Relaxed structures from a DFT study of interstitial Hf near the interface of monoclinic HfO2(001) on amorphous SiO2

They can include metastable forms and reference structures, such as a clean host or a free molecule. Learned potentials proposed many of the starting structures, and made any amorphous part.

A periodic cell (Hf51O178Si39, charge -1, net moment 1 μB), relaxed in r2SCAN:
268
Lattice="11.4649 0 0 0.1224 11.5557 0 0 0 26.6217" pbc="T T T"
O 10.511 1.782 0.073
O 5.99 4.074 0.135
O 7.916 8.89 0.09
O 1.266 6.72 0.16
O 3.679 11.312 0.22
O 0.655 9.297 0.479
O 9.638 5.269 0.565
O 5.483 7.025 0.564
O 7.412 0.163 0.659
O 2.881 2.448 0.709
Hf 3.58 6.686 0.756
Hf 10.036 9.024 0.99
Hf 5.59 11.459 1.01
Hf 0.868 2.186 1.127
Hf 7.769 4.398 1.114
Hf 9.105 0.783 1.356
Hf 4.585 3.201 1.507
Hf 2.505 10.114 1.462
Hf 0.172 5.551 1.562
Hf 6.845 7.898 1.617
O 1.256 0.29 1.728
O 5.875 9.636 1.848
O 8.348 2.696 1.861
O 3.696 4.992 1.879
O 10.679 7.344 1.965
O 5.475 1.447 2.411
O 7.771 6.105 2.354
O 10.141 10.698 2.359
O 0.973 3.759 2.489
O 3.312 8.352 2.481
O 10.873 1.735 2.695
O 6.324 4.011 2.733
O 8.635 8.645 2.68
O 1.647 6.27 2.83
O 3.983 10.969 2.772
O 10.383 5.107 3.217
O 1.315 9.761 3.231
O 8.151 0.56 3.277
O 3.613 2.889 3.351
O 5.904 7.521 3.417
Hf 0.247 0.003 3.619
Hf 7.189 2.318 3.709
Hf 2.614 4.667 3.748
Hf 9.53 6.953 3.682
Hf 4.864 9.294 3.731
Hf 3.987 1.036 4.111
Hf 10.909 3.329 4.12
Hf 6.344 5.654 4.143
Hf 1.791 7.958 4.076
Hf 8.684 10.291 4.082
O 1.964 0.78 4.399
O 6.668 10.008 4.429
O 8.901 3.028 4.494
O 4.356 5.377 4.497
O 11.244 7.578 4.524
O 5.902 1.312 5.049
O 10.573 10.552 5.004
O 1.333 3.621 5.092
O 8.246 5.919 5.059
O 3.667 8.234 5.117
O 11.174 1.462 5.321
O 6.633 3.772 5.342
O 8.973 8.382 5.346
O 4.395 10.706 5.34
O 2.091 6.07 5.405
O 10.53 4.367 5.945
O 1.388 8.964 5.891
O 8.303 11.269 5.916
O 3.618 1.992 5.963
O 5.989 6.597 6.011
Hf 1.596 1.729 6.306
Hf 8.519 4.039 6.344
Hf 10.873 8.62 6.328
Hf 6.298 10.953 6.301
Hf 3.96 6.347 6.375
Hf 9.916 0.42 6.709
Hf 5.359 2.747 6.739
Hf 3.122 9.643 6.738
Hf 0.788 5.064 6.791
Hf 7.723 7.346 6.773
O 2.145 11.428 7.027
O 8.971 2.217 7.107
O 4.39 4.525 7.124
O 6.741 9.125 7.083
O 11.336 6.859 7.207
O 10.904 10.272 7.626
O 6.233 1.031 7.66
O 1.675 3.347 7.705
O 8.603 5.649 7.734
O 4.029 7.955 7.742
O 0.123 1.287 7.943
O 4.799 10.511 7.926
O 7.032 3.622 7.958
O 2.471 5.916 8.034
O 9.371 8.193 8.024
O 8.867 0.087 8.535
O 2.024 9.291 8.499
O 4.324 2.448 8.556
O 11.199 4.727 8.617
O 6.685 7.046 8.645
Hf 5.688 8.807 8.941
Hf 1.103 11.108 8.881
Hf 7.919 1.867 8.952
Hf 3.348 4.215 8.985
Hf 10.241 6.513 9.077
Hf 4.73 0.599 9.294
Hf 0.193 2.905 9.38
Hf 7.132 5.21 9.417
Hf 9.404 9.826 9.365
Hf 2.51 7.548 9.457
O 2.721 0.252 9.653
O 7.417 9.529 9.723
O 9.665 2.536 9.768
O 5.089 4.953 9.823
O 0.542 7.105 9.916
O 6.606 0.783 10.247
O 11.289 10.117 10.205
O 2.072 3.166 10.307
O 8.983 5.405 10.384
O 4.441 7.739 10.377
O 7.245 3.397 10.492
O 5.159 10.219 10.518
O 0.472 0.989 10.553
O 2.824 5.603 10.652
O 9.708 7.922 10.735
O 4.357 1.587 11.081
O 2.128 8.818 11.114
O 9.008 10.929 11.154
O 11.282 3.829 11.264
Hf 2.356 1.206 11.524
O 6.721 6.13 11.505
Hf 9.174 3.531 11.557
Hf 4.727 5.901 11.628
Hf 7.087 10.447 11.617
Hf 0.129 8.229 11.72
Hf 6.227 2.171 11.795
Hf 3.879 9.451 11.896
Hf 10.79 11.52 11.86
Hf 1.562 4.563 12.048
O 3.036 11.122 12.338
Hf 8.421 6.994 12.373
O 7.545 8.741 12.373
O 5.051 3.865 12.472
O 1.464 6.875 12.61
O 11.062 9.817 12.73
O 9.696 1.623 12.846
O 7.263 0.6 12.933
O 2.587 2.874 12.857
O 9.325 4.921 13.043
O 4.028 7.697 13.001
O 7.615 3.044 13.126
O 5.465 10.486 13.112
O 0.744 0.666 13.174
O 10.475 7.048 13.195
O 3.296 5.382 13.292
Si 4.058 3.096 13.529
O 4.848 1.597 13.611
Si 2.736 6.878 13.603
Si 8.291 1.668 13.669
O 0.468 4.754 13.666
Si 10.556 5.531 13.912
Si 5.078 0.054 14.25
O 1.653 9.854 14.305
O 8.015 6.91 14.369
Si 0.881 11.316 14.5
O 3.947 3.514 15.05
O 2.348 7.424 15.088
O 10.829 11.042 15.066
O 3.946 11.122 15.112
O 8.257 1.636 15.303
O 6.175 0.22 15.421
O 9.025 9.087 15.442
O 10.328 5.303 15.512
Si 1.669 8.822 15.565
Si 8.238 7.683 15.747
O 1.538 0.429 15.784
O 0.122 8.678 16.008
Si 10.374 9.772 15.974
Si 6.934 1.372 16.245
O 6.056 2.74 16.429
Si 2.944 11.16 16.359
Si 4.666 3.587 16.478
O 6.835 7.991 16.483
O 2.517 9.618 16.715
O 4.839 5.164 16.786
Si 10.237 5.817 17.035
O 9.062 6.921 16.957
O 3.604 2.984 17.53
O 0.19 6.467 17.475
O 10.122 10.3 17.468
O 3.451 0.343 17.649
O 7.221 0.794 17.73
O 4.609 7.705 17.674
Si 4.238 6.142 17.936
Si 6.099 8.357 17.855
O 6.245 9.951 18.038
O 2.654 5.966 18.109
O 9.968 4.697 18.226
Si 3.145 1.739 18.431
O 1.562 1.783 18.737
Si 1.208 6.322 18.71
Si 7.033 11.148 18.794
Si 10.05 10.592 19.035
O 10.791 0.364 19.34
O 4.981 5.661 19.29
O 6.648 7.704 19.253
O 8.476 10.733 19.425
O 1.296 7.698 19.538
Si 10.682 4.382 19.679
O 0.642 5.162 19.689
Si 0.385 1.482 19.812
O 4.037 1.834 19.772
O 10.719 9.374 19.875
O 5.922 0.017 20
O 10.978 2.824 19.961
Si 6.121 6.441 20.121
O 7.376 5.483 20.398
Si 0.697 8.882 20.427
O 1.777 10.099 20.388
Si 4.81 0.863 20.807
O 9.788 4.86 20.949
O 1.135 0.982 21.184
O 5.406 6.834 21.54
Si 2.141 11.205 21.524
O 3.74 11.508 21.468
Si 8.316 4.939 21.592
O 5.664 1.688 21.904
O 5.332 4.245 22.035
O 0.528 8.42 21.979
O 7.778 3.473 22.086
Si 6.266 3.036 22.56
Si 4.99 5.706 22.634
O 8.24 6.025 22.824
O 1.646 10.567 22.956
O 3.479 5.644 23.117
Si 0.696 9.273 23.343
O 10.712 9.725 23.884
O 5.879 5.948 23.968
Si 7.345 6.564 24.072
O 4.066 0.142 24.239
O 6.221 2.9 24.164
O 1.409 4.94 24.215
O 7.258 8.168 24.209
O 10.239 0.648 24.276
Si 4.625 10.138 24.283
O 11.066 3.029 24.353
Si 2.994 4.82 24.446
O 3.369 3.236 24.537
O 1.298 8.37 24.541
O 8.282 10.485 24.491
O 10.468 5.494 24.729
Si 9.846 10.753 24.766
Si 0.151 4.401 25.001
Si 11.113 1.651 25.162
Si 7.35 9.406 25.259
Hf 3.303 1.484 25.485
O 7.996 6.039 25.485
O 5.889 10.136 25.498
O 1.208 1.333 25.573
Si 6.615 2.762 25.753
O 3.501 5.598 25.756
Si 9.585 6.214 25.845
O 10.088 7.71 26.027
Si 1.411 8.205 26.14
O 5.279 1.778 26.362
O 10 10.725 26.381
O 0.493 4.106 26.59
O 2.957 8.595 26.552

A periodic cell (Hf51O178Si39, charge -1, net moment 1 μB), relaxed in r2SCAN:
268
Lattice="11.4649 0 0 0.1224 11.5557 0 0 0 26.6217" pbc="T T T"
O 10.501 1.767 0.081
O 7.906 8.87 0.076
O 6.066 4.019 0.156
O 1.263 6.699 0.162
O 3.654 11.281 0.213
O 0.65 9.283 0.487
O 9.623 5.289 0.574
O 5.477 7.003 0.555
O 7.398 0.092 0.68
O 2.854 2.43 0.69
Hf 3.576 6.654 0.727
Hf 10.027 9.009 0.988
Hf 5.571 11.449 1.002
Hf 0.864 2.17 1.123
Hf 7.804 4.397 1.274
Hf 9.087 0.749 1.35
Hf 4.599 3.183 1.469
Hf 2.498 10.094 1.461
Hf 0.156 5.536 1.558
Hf 6.823 7.896 1.609
O 1.252 0.272 1.737
O 3.639 4.968 1.85
O 8.325 2.606 1.875
O 5.85 9.622 1.852
O 10.678 7.34 1.983
O 5.455 1.422 2.406
O 7.765 6.158 2.394
O 10.149 10.68 2.365
O 0.951 3.751 2.485
O 3.297 8.332 2.489
O 10.878 1.718 2.708
O 6.122 3.997 2.723
O 8.627 8.648 2.679
O 3.967 10.949 2.778
O 1.616 6.252 2.852
O 10.345 5.08 3.21
O 1.303 9.737 3.238
O 8.146 0.538 3.291
O 3.564 2.85 3.324
O 5.885 7.501 3.417
Hf 0.374 11.542 3.612
Hf 7.213 2.37 3.676
Hf 2.624 4.641 3.723
Hf 9.519 6.946 3.677
Hf 4.859 9.267 3.723
Hf 3.999 1.031 4.085
Hf 10.912 3.313 4.114
Hf 6.376 5.606 4.118
Hf 1.787 7.936 4.067
Hf 8.681 10.294 4.064
O 1.972 0.75 4.416
O 6.666 9.988 4.437
O 4.357 5.344 4.507
O 11.24 7.555 4.543
O 8.948 2.958 4.562
O 10.57 10.532 5.013
O 5.898 1.31 5.055
O 1.336 3.602 5.098
O 8.271 5.901 5.095
O 3.661 8.211 5.124
O 11.191 1.436 5.335
O 4.394 10.684 5.347
O 6.653 3.768 5.364
O 2.093 6.052 5.419
O 8.968 8.365 5.356
O 10.546 4.375 5.95
O 1.387 8.956 5.897
O 8.305 11.266 5.921
O 3.622 1.999 5.957
O 6 6.585 6.012
Hf 1.609 1.713 6.289
Hf 8.545 4.038 6.331
Hf 10.875 8.605 6.316
Hf 6.302 10.945 6.275
Hf 3.978 6.326 6.351
Hf 9.928 0.396 6.682
Hf 5.364 2.725 6.711
Hf 3.126 9.624 6.721
Hf 0.806 5.047 6.777
Hf 7.727 7.326 6.755
O 2.159 11.416 7.044
O 6.744 9.109 7.096
O 9.015 2.219 7.15
O 4.412 4.514 7.15
O 11.346 6.844 7.228
O 10.909 10.266 7.628
O 6.249 1.026 7.666
O 1.684 3.336 7.716
O 4.034 7.944 7.747
O 8.607 5.644 7.756
O 4.808 10.508 7.931
O 0.13 1.274 7.954
O 7.053 3.61 7.985
O 2.481 5.899 8.05
O 9.38 8.182 8.032
O 8.852 0.06 8.517
O 2.027 9.274 8.502
O 4.326 2.42 8.555
O 11.178 4.69 8.623
O 6.684 7.013 8.67
Hf 7.943 1.853 8.898
Hf 5.695 8.793 8.925
Hf 1.114 11.091 8.87
Hf 3.354 4.192 8.973
Hf 10.255 6.501 9.057
Hf 4.734 0.579 9.28
Hf 9.403 9.818 9.346
Hf 0.189 2.879 9.368
Hf 7.128 5.189 9.412
Hf 2.519 7.536 9.439
O 2.733 0.238 9.669
O 7.418 9.514 9.736
O 9.666 2.416 9.88
O 5.122 4.881 9.869
O 0.552 7.086 9.923
O 11.279 10.103 10.202
O 6.618 0.82 10.262
O 2.048 3.159 10.311
O 8.985 5.349 10.377
O 4.45 7.718 10.385
O 7.352 3.278 10.531
O 5.162 10.217 10.514
O 0.486 0.97 10.552
O 2.851 5.584 10.652
O 9.706 7.888 10.746
O 4.344 1.601 11.082
O 2.131 8.827 11.107
O 8.996 10.94 11.146
O 11.278 3.861 11.265
Hf 2.34 1.2 11.527
O 6.74 6.116 11.53
Hf 9.234 3.62 11.576
Hf 4.734 5.914 11.629
Hf 7.082 10.453 11.603
Hf 0.131 8.236 11.708
Hf 6.154 2.186 11.793
Hf 10.781 11.519 11.837
Hf 3.87 9.458 11.891
Hf 1.576 4.579 12.04
Hf 8.418 7.028 12.403
O 7.549 8.764 12.398
O 3.044 11.133 12.36
O 5.033 3.85 12.501
O 1.476 6.878 12.592
O 11.052 9.824 12.72
O 9.668 1.637 12.804
O 7.232 0.658 12.886
O 2.565 2.883 12.856
O 7.638 3.063 13.047
O 4.028 7.716 13.008
O 9.361 4.945 13.075
O 5.47 10.5 13.103
O 0.728 0.672 13.161
O 10.488 7.077 13.214
O 3.307 5.395 13.292
O 4.811 1.595 13.623
Si 8.277 1.695 13.647
Si 4.021 3.096 13.555
Si 2.737 6.891 13.602
O 0.489 4.779 13.669
Si 10.594 5.573 13.941
Si 5.058 0.045 14.254
O 1.641 9.858 14.297
O 8.022 6.925 14.388
Si 0.873 11.322 14.489
O 3.895 3.507 15.072
O 2.332 7.431 15.083
O 3.952 11.083 15.13
O 10.822 11.053 15.059
O 8.232 1.672 15.275
O 6.178 0.23 15.397
O 10.361 5.341 15.533
O 9.004 9.112 15.463
Si 1.648 8.828 15.56
O 1.546 0.444 15.757
Si 8.229 7.701 15.769
O 0.098 8.677 15.983
Si 10.366 9.789 15.977
Si 6.918 1.385 16.234
O 6.031 2.747 16.411
Si 2.931 11.163 16.362
Si 4.64 3.595 16.49
O 6.818 7.998 16.486
O 2.477 9.629 16.72
O 4.817 5.176 16.769
O 9.051 6.933 16.972
Si 10.24 5.844 17.061
O 0.177 6.516 17.512
O 10.149 10.328 17.468
O 3.44 0.355 17.643
O 3.595 2.995 17.555
O 7.213 0.802 17.713
O 4.591 7.719 17.666
Si 4.224 6.154 17.928
Si 6.08 8.369 17.859
O 6.231 9.965 18.033
O 2.641 5.975 18.1
O 9.976 4.706 18.229
Si 3.135 1.742 18.448
O 1.552 1.778 18.745
Si 1.209 6.34 18.733
Si 7.026 11.159 18.79
Si 10.053 10.599 19.041
O 4.976 5.662 19.268
O 6.63 7.713 19.251
O 10.782 0.371 19.369
O 8.473 10.735 19.405
O 1.32 7.709 19.565
Si 10.682 4.392 19.691
O 0.643 5.171 19.699
Si 0.381 1.489 19.834
O 4.031 1.833 19.781
O 10.72 9.37 19.865
O 5.924 0.035 19.997
O 10.978 2.834 19.968
Si 6.108 6.441 20.114
O 7.366 5.483 20.376
Si 0.697 8.893 20.44
O 1.767 10.118 20.396
Si 4.811 0.87 20.823
O 9.777 4.874 20.945
O 1.138 0.996 21.201
O 5.379 6.835 21.52
Si 2.139 11.213 21.542
O 3.739 11.509 21.472
Si 8.3 4.952 21.585
O 5.664 1.697 21.913
O 5.333 4.254 22.02
O 0.518 8.429 21.985
O 7.772 3.487 22.087
Si 6.261 3.05 22.576
Si 4.975 5.709 22.625
O 8.218 6.059 22.79
O 1.634 10.569 22.966
O 3.461 5.625 23.097
Si 0.683 9.275 23.355
O 5.864 5.977 23.949
O 10.695 9.722 23.884
Si 7.331 6.599 24.047
O 4.045 0.122 24.231
O 6.199 2.939 24.175
O 1.391 4.939 24.215
O 7.226 8.204 24.171
O 10.226 0.642 24.276
Si 4.59 10.116 24.308
O 11.058 3.018 24.352
Si 2.977 4.796 24.425
O 3.336 3.21 24.503
O 1.284 8.367 24.546
O 8.266 10.497 24.498
O 10.448 5.48 24.73
Si 9.831 10.752 24.77
Si 0.133 4.393 25.001
Si 11.098 1.643 25.168
Si 7.333 9.412 25.256
O 7.994 6.096 25.446
Hf 3.288 1.472 25.479
O 5.87 10.133 25.507
O 1.19 1.313 25.573
O 3.506 5.565 25.731
Si 6.661 2.717 25.755
Si 9.566 6.214 25.841
O 10.107 7.701 26.034
Si 1.397 8.188 26.146
O 5.253 1.756 26.357
O 9.994 10.711 26.383
O 0.473 4.096 26.59
O 2.947 8.57 26.553

A periodic cell (Hf51O178Si39, charge -2), relaxed in r2SCAN:
268
Lattice="11.4649 0 0 0.1224 11.5557 0 0 0 26.6217" pbc="T T T"
O 10.506 1.781 0.073
O 5.991 4.073 0.127
O 7.904 8.89 0.079
O 1.255 6.726 0.152
O 3.675 11.318 0.214
O 0.646 9.304 0.478
O 9.632 5.274 0.557
O 5.472 7.029 0.564
O 7.404 0.161 0.664
O 2.876 2.452 0.708
Hf 3.568 6.698 0.768
Hf 10.025 9.03 0.992
Hf 5.58 11.468 1.023
Hf 0.861 2.191 1.133
Hf 7.762 4.405 1.117
Hf 9.095 0.79 1.365
Hf 4.58 3.209 1.51
Hf 2.498 10.121 1.466
Hf 0.165 5.557 1.566
Hf 6.836 7.904 1.619
O 1.251 0.298 1.723
O 5.866 9.64 1.839
O 8.344 2.703 1.856
O 3.691 4.996 1.871
O 10.669 7.35 1.956
O 7.765 6.111 2.345
O 5.472 1.456 2.412
O 10.135 10.703 2.352
O 0.967 3.765 2.486
O 3.307 8.357 2.472
O 10.867 1.741 2.694
O 6.318 4.018 2.726
O 8.626 8.653 2.674
O 1.647 6.279 2.816
O 3.981 10.978 2.766
O 10.38 5.117 3.214
O 1.313 9.77 3.226
O 8.15 0.571 3.281
O 3.609 2.898 3.347
O 5.9 7.531 3.414
Hf 0.239 0.012 3.627
Hf 7.183 2.33 3.717
Hf 9.523 6.963 3.686
Hf 4.861 9.305 3.735
Hf 2.608 4.675 3.75
Hf 3.981 1.046 4.122
Hf 10.902 3.337 4.131
Hf 6.341 5.66 4.149
Hf 1.786 7.965 4.079
Hf 8.677 10.298 4.093
O 1.958 0.787 4.393
O 6.66 10.023 4.421
O 8.896 3.039 4.489
O 4.349 5.389 4.484
O 11.239 7.59 4.513
O 5.901 1.321 5.049
O 10.568 10.563 4.999
O 1.332 3.63 5.085
O 8.243 5.932 5.052
O 3.663 8.246 5.109
O 11.17 1.472 5.319
O 6.627 3.781 5.332
O 8.967 8.396 5.336
O 4.389 10.718 5.335
O 2.084 6.085 5.392
O 10.526 4.372 5.944
O 1.381 8.972 5.883
O 8.297 11.266 5.925
O 3.612 1.995 5.959
O 5.981 6.601 6.003
Hf 1.59 1.736 6.313
Hf 10.864 8.636 6.329
Hf 6.287 10.965 6.314
Hf 8.511 4.03 6.361
Hf 3.952 6.352 6.375
Hf 9.898 0.446 6.732
Hf 3.115 9.651 6.743
Hf 5.362 2.754 6.755
Hf 0.78 5.081 6.795
Hf 7.715 7.353 6.776
O 2.14 11.435 7.022
O 8.965 2.223 7.101
O 4.373 4.529 7.104
O 6.731 9.133 7.07
O 11.329 6.875 7.194
O 10.896 10.277 7.625
O 6.213 1.028 7.666
O 1.665 3.355 7.696
O 8.603 5.653 7.728
O 4.02 7.959 7.732
O 0.123 1.292 7.94
O 7.01 3.626 7.945
O 4.785 10.507 7.923
O 2.462 5.926 8.023
O 9.361 8.2 8.014
O 4.306 2.46 8.546
O 2.014 9.294 8.494
O 8.884 0.105 8.565
O 11.223 4.763 8.619
O 6.675 7.062 8.623
Hf 5.676 8.81 8.942
Hf 1.089 11.112 8.884
Hf 7.899 1.869 9.035
Hf 3.337 4.223 8.982
Hf 10.23 6.522 9.079
Hf 4.722 0.608 9.297
Hf 0.19 2.922 9.382
Hf 7.128 5.22 9.411
Hf 9.398 9.826 9.374
Hf 2.499 7.55 9.459
O 2.706 0.242 9.653
O 9.667 2.654 9.682
O 7.41 9.527 9.711
O 5.056 4.999 9.791
O 0.531 7.123 9.912
O 6.571 0.718 10.248
O 11.29 10.116 10.209
O 2.086 3.164 10.306
O 8.974 5.449 10.397
O 4.424 7.741 10.37
O 7.156 3.475 10.478
O 5.145 10.203 10.518
O 0.452 0.998 10.551
O 2.792 5.612 10.652
O 9.704 7.94 10.729
O 4.353 1.583 11.075
O 2.118 8.817 11.114
O 9.01 10.892 11.169
O 11.286 3.808 11.265
Hf 2.361 1.202 11.514
Hf 9.127 3.477 11.513
O 6.698 6.139 11.489
Hf 4.715 5.887 11.62
Hf 7.082 10.432 11.622
Hf 0.121 8.231 11.723
Hf 6.282 2.155 11.774
Hf 3.872 9.444 11.895
Hf 10.781 11.523 11.865
Hf 1.556 4.544 12.048
Hf 8.419 6.962 12.336
O 3.036 11.119 12.34
O 7.537 8.713 12.358
O 5.058 3.866 12.457
O 1.448 6.888 12.628
O 11.069 9.819 12.743
O 9.718 1.604 12.878
O 2.596 2.859 12.857
O 7.282 0.549 12.966
O 9.295 4.898 13.021
O 4.023 7.691 13
O 5.464 10.461 13.118
O 0.748 0.657 13.176
O 7.603 3.019 13.154
O 10.458 7.026 13.179
O 3.28 5.377 13.289
Si 4.081 3.072 13.501
O 4.863 1.577 13.605
Si 2.731 6.873 13.601
Si 8.297 1.643 13.668
O 0.453 4.742 13.662
Si 10.527 5.5 13.882
Si 5.092 0.041 14.244
O 1.659 9.844 14.31
O 8.001 6.891 14.355
Si 0.885 11.306 14.496
O 3.971 3.501 15.026
O 2.359 7.414 15.097
O 10.84 11.032 15.085
O 3.957 11.106 15.11
O 8.265 1.618 15.312
O 6.168 0.209 15.438
O 9.034 9.068 15.422
O 10.304 5.276 15.493
Si 1.676 8.811 15.566
Si 8.236 7.667 15.72
O 1.547 0.422 15.779
O 0.13 8.664 16.016
Si 10.376 9.751 15.968
Si 6.94 1.364 16.241
Si 2.951 11.15 16.349
O 6.063 2.733 16.44
Si 4.671 3.576 16.456
O 6.84 7.991 16.474
O 2.52 9.611 16.719
O 4.833 5.155 16.777
O 9.057 6.909 16.942
Si 10.223 5.797 17.008
O 3.6 2.977 17.508
O 0.183 6.438 17.453
O 10.097 10.26 17.467
O 3.452 0.333 17.646
O 7.223 0.789 17.734
O 4.611 7.696 17.665
Si 6.102 8.349 17.843
Si 4.233 6.134 17.922
O 6.243 9.942 18.042
O 2.649 5.965 18.105
O 9.954 4.684 18.211
Si 3.145 1.735 18.412
O 1.561 1.782 18.722
Si 1.194 6.31 18.692
Si 7.029 11.144 18.791
Si 10.039 10.58 19.027
O 6.646 7.692 19.243
O 10.79 0.353 19.308
O 4.972 5.653 19.281
O 8.471 10.731 19.432
O 1.269 7.687 19.523
Si 10.67 4.37 19.661
O 0.63 5.15 19.675
Si 0.379 1.473 19.787
O 4.032 1.836 19.758
O 10.967 2.811 19.941
O 10.708 9.376 19.887
O 5.916 0.013 19.997
Si 6.112 6.432 20.11
O 7.365 5.471 20.389
Si 0.688 8.872 20.422
O 1.775 10.084 20.378
Si 4.801 0.863 20.795
O 9.778 4.845 20.934
O 1.122 0.97 21.162
O 5.398 6.829 21.529
Si 2.132 11.198 21.509
O 3.729 11.509 21.454
Si 8.308 4.931 21.582
O 5.651 1.688 21.896
O 5.323 4.243 22.03
O 0.528 8.411 21.975
O 7.767 3.467 22.08
Si 6.255 3.032 22.557
Si 4.984 5.705 22.629
O 8.237 6.023 22.808
O 1.635 10.566 22.942
O 3.475 5.646 23.118
Si 0.687 9.273 23.336
O 10.701 9.731 23.865
O 5.879 5.949 23.957
Si 7.346 6.566 24.06
O 4.053 0.146 24.231
O 6.211 2.896 24.159
O 1.406 4.932 24.21
O 7.257 8.17 24.191
O 10.235 0.651 24.273
Si 4.612 10.141 24.278
O 11.052 3.034 24.355
O 3.371 3.243 24.542
Si 2.991 4.825 24.453
O 1.287 8.379 24.538
O 8.275 10.486 24.481
O 10.47 5.503 24.725
Si 9.839 10.755 24.76
Si 0.146 4.405 25.002
Si 11.106 1.654 25.164
Si 7.343 9.406 25.249
Hf 3.298 1.486 25.49
O 7.996 6.042 25.47
O 5.881 10.134 25.478
O 1.203 1.338 25.563
Si 6.612 2.757 25.751
O 3.491 5.614 25.755
Si 9.583 6.222 25.841
O 10.079 7.72 26.018
Si 1.401 8.213 26.14
O 5.275 1.778 26.358
O 9.994 10.723 26.371
O 2.947 8.605 26.546
O 0.487 4.111 26.588
